Relaxed structures: I4/mcm V5Si3(100) on Fm-3m MgO(100)

2 cells of V5Si3(100) on 10 of MgO(100), with [001] along [01-2]; the film is strained by +0.2% and −0.2% in the plane and +0.2% along its normal. The learned potential PET-MAD placed the film on the substrate, for up to three pairs of terminations. DFT then relaxed up to 6 Å on each side of the interface, with the rest of the substrate held and the rest of the film rigid, and the same atoms of each slab alone.

The interface (90 Mg, 90 O, 36 Si and 60 V atoms), relaxed in r2SCAN+rVV10:
276
Lattice="2.9591 8.8772 0 -8.8772 2.9591 0 0 0 46.08" pbc="T T F"
O -4.441 1.479 6.992
O -1.482 1.479 6.992
Mg -5.921 2.959 7.008
Mg -2.962 2.959 7.008
Mg -0.003 2.959 7.008
O -7.4 4.438 6.992
O -4.441 4.438 6.992
O -1.482 4.438 6.992
O 1.477 4.438 6.992
Mg -5.921 5.918 7.008
Mg -2.962 5.918 7.008
Mg -0.003 5.918 7.008
O -4.441 7.397 6.992
O -1.482 7.397 6.992
O 1.477 7.397 6.992
Mg -5.921 8.877 7.008
Mg -2.962 8.877 7.008
Mg -0.003 8.877 7.008
Mg 2.956 8.877 7.008
O -4.441 10.357 6.992
Mg -4.441 1.479 9.097
Mg -1.482 1.479 9.097
O -5.921 2.959 9.116
O -2.962 2.959 9.116
O -0.003 2.958 9.116
Mg -7.4 4.439 9.097
Mg -4.441 4.439 9.097
Mg -1.482 4.439 9.097
Mg 1.477 4.439 9.097
O -5.921 5.918 9.116
O -2.962 5.918 9.116
O -0.003 5.918 9.116
Mg -4.441 7.397 9.097
Mg -1.482 7.397 9.097
Mg 1.477 7.397 9.097
O -5.921 8.877 9.116
O -2.962 8.877 9.116
O -0.003 8.877 9.116
O 2.956 8.877 9.116
Mg -4.441 10.357 9.097
O -1.481 1.479 11.209
Mg -5.92 2.959 11.191
Mg -2.961 2.959 11.191
Mg -0.002 2.959 11.191
O -7.399 4.438 11.209
O -4.44 4.438 11.209
O -1.481 4.438 11.209
O 1.478 4.438 11.209
Mg -5.92 5.918 11.191
Mg -2.961 5.918 11.191
Mg -0.002 5.918 11.191
O -4.44 7.397 11.209
O -1.481 7.397 11.209
O 1.478 7.397 11.209
Mg -5.92 8.877 11.191
Mg -2.961 8.877 11.191
Mg -0.002 8.877 11.191
Mg 2.957 8.877 11.191
O -4.44 10.356 11.209
O -1.481 10.356 11.209
O 0 0 13.291
Mg -4.439 1.48 13.291
Mg -1.48 1.48 13.291
O -5.918 2.959 13.291
O -2.959 2.959 13.291
O 0 2.959 13.291
Mg -7.398 4.439 13.291
Mg -4.439 4.439 13.291
Mg -1.48 4.439 13.291
Mg 1.48 4.439 13.291
O -5.918 5.918 13.291
O -2.959 5.918 13.291
O 0 5.918 13.291
Mg -4.439 7.398 13.291
Mg -1.479 7.398 13.291
Mg 1.48 7.398 13.291
O -5.918 8.877 13.291
O -2.959 8.877 13.291
O 0 8.877 13.291
Mg -4.439 10.357 13.291
Mg 0 0 15.384
O -4.439 1.48 15.384
O -1.48 1.48 15.384
Mg -5.918 2.959 15.384
Mg -2.959 2.959 15.384
Mg 0 2.959 15.384
O -7.398 4.439 15.384
O -4.439 4.439 15.384
O -1.48 4.439 15.384
O 1.48 4.439 15.384
Mg -5.918 5.918 15.384
Mg -2.959 5.918 15.384
Mg 0 5.918 15.384
O -4.439 7.398 15.384
O -1.479 7.398 15.384
O 1.48 7.398 15.384
Mg -5.918 8.877 15.384
Mg -2.959 8.877 15.384
Mg 0 8.877 15.384
O -4.439 10.357 15.384
O 0 0 17.476
Mg -4.439 1.479 17.476
Mg -1.48 1.48 17.476
O -5.918 2.959 17.476
O -2.959 2.959 17.476
O 0 2.959 17.476
Mg -7.398 4.439 17.476
Mg -4.439 4.439 17.476
Mg -1.48 4.439 17.476
Mg 1.48 4.439 17.476
O -5.918 5.918 17.476
O -2.959 5.918 17.476
O 0 5.918 17.476
Mg -4.439 7.398 17.476
Mg -1.479 7.398 17.476
Mg 1.48 7.398 17.476
O -5.918 8.877 17.476
O -2.959 8.877 17.476
O 0 8.877 17.476
Mg -4.439 10.357 17.476
Mg 0 0.006 19.575
O -1.485 1.474 19.574
Mg -5.91 2.96 19.579
Mg -2.959 2.959 19.585
Mg -0.007 2.958 19.579
O -7.397 4.439 19.573
O -4.433 4.444 19.575
O -1.481 4.448 19.58
Mg -5.917 5.912 19.575
Mg -2.957 5.917 19.576
Mg -0.004 5.917 19.577
O -7.395 7.399 19.576
O -4.44 7.402 19.562
O -1.479 7.398 19.582
O 1.482 7.393 19.561
Mg -5.918 8.877 19.564
Mg -2.954 8.878 19.577
Mg -0.001 8.878 19.576
O -1.477 10.347 19.58
O -4.441 10.355 19.576
O -5.903 2.966 21.647
O -0.014 2.952 21.648
Mg -4.444 7.393 21.609
Mg 1.486 7.402 21.606
Mg -4.423 1.487 21.677
Mg -1.488 1.467 21.709
O -2.958 2.959 21.678
Mg -7.397 4.439 21.656
Mg -1.494 4.431 21.677
Mg -4.429 4.451 21.709
O -5.882 5.939 21.689
O -2.983 5.942 21.706
O 0.022 5.949 21.689
Mg -7.387 7.397 21.679
Mg -1.479 7.398 21.706
O -2.979 8.846 21.689
O -5.918 8.877 21.701
O 0.026 8.852 21.705
O 2.924 8.855 21.689
Mg -4.448 10.356 21.679
O -4.422 1.496 23.709
Mg -5.903 2.961 23.727
Mg -0.014 2.957 23.727
O -7.396 4.438 23.65
O -1.493 4.422 23.71
O -7.374 7.439 23.684
O -4.462 10.316 23.683
Mg -0.049 5.846 23.799
O -1.478 7.398 23.77
Mg -2.909 8.951 23.801
O -1.491 1.435 23.871
Mg -8.764 3.021 23.886
Mg -2.958 2.958 23.885
O -4.424 4.481 23.876
Mg -6.029 5.856 23.889
Mg -2.894 5.873 23.856
Mg -5.917 8.876 23.867
Mg -0.062 8.922 23.859
O -4.438 7.365 24.197
O 1.481 7.425 24.206
Si -4.643 7.306 25.993
Si 1.709 7.48 25.998
Si -6.154 2.724 26.31
Si 0.274 3.162 26.309
V -1.244 1.145 26.798
V -4.642 4.75 26.79
V 0.27 5.583 26.998
V -3.193 9.183 27
Si -2.942 2.949 27.342
Si -2.155 5.15 27.331
Si -1.46 7.385 27.311
Si -0.77 9.623 27.333
V -6.556 6.654 27.527
V -5.902 8.868 27.462
V -5.245 11.081 27.528
V -7.378 4.426 27.609
V -3.712 6.894 28.228
V 0.789 7.879 28.235
V -5.214 2.503 28.423
V -0.668 3.397 28.421
Si -0.377 0.842 29.096
Si -5.504 5.056 29.094
Si 1.185 5.273 29.142
Si -4.109 9.501 29.142
V -2.7 1.601 29.569
V -3.183 4.295 29.569
V -1.171 6.084 29.569
V -1.753 8.688 29.569
V -7.082 3.107 30.128
V -7.677 5.748 30.128
V -5.575 7.517 30.144
V -6.226 10.215 30.145
Si -4.77 2.325 30.729
Si -1.113 3.571 30.728
Si -3.285 6.761 30.667
Si 0.361 8.012 30.669
V -0.867 1.022 31.537
V -5.016 4.873 31.537
V 0.612 5.461 31.537
V -3.536 9.312 31.537
V -2.942 2.949 32.233
Si -7.379 4.427 32.232
V -2.202 5.168 32.233
Si -6.639 6.646 32.234
V -1.463 7.388 32.233
Si -5.9 8.865 32.232
V -0.723 9.607 32.233
Si -5.159 11.084 32.234
V -5.756 2.655 32.929
V -0.126 3.241 32.929
V -4.276 7.093 32.929
V 1.353 7.68 32.929
Si -1.836 1.344 33.787
Si -4.045 4.552 33.788
Si -0.357 5.783 33.787
Si -2.565 8.99 33.788
V -8.421 3.543 34.326
V -6.338 5.315 34.327
V -6.941 7.982 34.326
V -4.858 9.753 34.327
V -3.99 2.067 34.755
V -1.891 3.832 34.754
V -2.51 6.505 34.755
V -0.411 8.271 34.754
Si -6.279 2.827 35.383
Si 0.397 3.068 35.383
Si -4.8 7.265 35.383
Si 1.877 7.507 35.383
V -1.284 1.165 36.174
V -4.593 4.733 36.173
V 0.195 5.603 36.174
V -3.114 9.172 36.173
Si -2.938 2.949 36.807
Si -2.199 5.168 36.81
Si -1.458 7.388 36.807
Si -0.719 9.607 36.81
V -7.378 4.427 36.955
V -6.641 6.647 36.956
V -5.899 8.866 36.955
V -5.162 11.085 36.956
V -5.251 2.488 37.683
V -0.627 3.409 37.683
V -3.772 6.926 37.683
V 0.852 7.848 37.683
Si -0.401 0.871 38.521
Si -5.476 5.029 38.519
Si 1.078 5.31 38.521
Si -3.997 9.468 38.519
V -2.699 1.637 38.799
V -3.18 4.257 38.8
V -1.219 6.076 38.799
V -1.7 8.696 38.8
V -7.014 3.079 39.204
V -7.741 5.786 39.2
V -5.535 7.518 39.204
V -6.261 10.224 39.2

The strained slab of I4/mcm V5Si3(100) alone (36 Si and 60 V atoms), relaxed in r2SCAN+rVV10:
96
Lattice="2.9591 8.8772 0 -8.8772 2.9591 0 0 0 26.88" pbc="T T F"
Si -6.154 2.785 6.898
Si 0.289 3.103 6.899
Si -4.675 7.223 6.898
Si 1.77 7.541 6.9
V -1.217 1.14 7.631
V -4.648 4.748 7.63
V 0.262 5.578 7.631
V -3.169 9.187 7.63
Si -2.933 2.944 8.16
Si -2.193 5.163 8.159
Si -1.453 7.382 8.16
Si -0.713 9.601 8.159
V -7.372 4.421 8.316
V -6.631 6.643 8.317
V -5.893 8.859 8.316
V -5.151 11.083 8.317
V -5.213 2.47 9.099
V -0.653 3.416 9.1
V -3.734 6.909 9.099
V 0.827 7.854 9.1
Si -0.341 0.846 9.875
Si -5.526 5.04 9.874
Si 1.139 5.285 9.875
Si -4.047 9.479 9.874
V -2.666 1.62 10.372
V -3.2 4.265 10.371
V -1.187 6.059 10.372
V -1.721 8.704 10.371
V -7.065 3.086 10.893
V -7.679 5.757 10.893
V -5.585 7.525 10.893
V -6.2 10.196 10.893
Si -4.766 2.32 11.466
Si -1.102 3.564 11.467
Si -3.286 6.759 11.466
Si 0.377 8.002 11.467
V -0.86 1.016 12.304
V -5.008 4.867 12.304
V 0.62 5.455 12.304
V -3.529 9.305 12.304
V -2.935 2.943 13
Si -7.372 4.421 12.998
V -2.195 5.162 13
Si -6.631 6.64 13.001
V -1.455 7.382 13
Si -5.892 8.859 12.998
V -0.715 9.6 13
Si -5.151 11.078 13.001
V -5.748 2.648 13.695
V -0.119 3.235 13.695
V -4.269 7.087 13.695
V 1.361 7.674 13.695
Si -1.828 1.338 14.553
Si -4.037 4.546 14.554
Si -0.349 5.777 14.553
Si -2.558 8.984 14.554
V -8.413 3.537 15.093
V -6.33 5.308 15.094
V -6.934 7.976 15.093
V -4.85 9.747 15.094
V -3.982 2.06 15.522
V -1.883 3.826 15.521
V -2.503 6.499 15.522
V -0.404 8.264 15.521
Si -6.272 2.82 16.15
Si 0.405 3.062 16.149
Si -4.792 7.259 16.15
Si 1.884 7.501 16.149
V -1.277 1.158 16.941
V -4.586 4.727 16.94
V 0.203 5.597 16.941
V -3.106 9.166 16.94
Si -2.93 2.943 17.574
Si -2.191 5.162 17.576
Si -1.45 7.382 17.574
Si -0.712 9.601 17.576
V -7.37 4.421 17.722
V -6.634 6.641 17.723
V -5.891 8.86 17.722
V -5.154 11.079 17.723
V -5.244 2.481 18.45
V -0.62 3.403 18.45
V -3.764 6.92 18.45
V 0.86 7.842 18.45
Si -0.394 0.865 19.287
Si -5.469 5.023 19.286
Si 1.086 5.304 19.287
Si -3.989 9.462 19.286
V -2.691 1.631 19.566
V -3.172 4.251 19.566
V -1.212 6.07 19.566
V -1.693 8.69 19.566
V -7.007 3.073 19.971
V -7.733 5.78 19.967
V -5.527 7.512 19.971
V -6.254 10.218 19.967
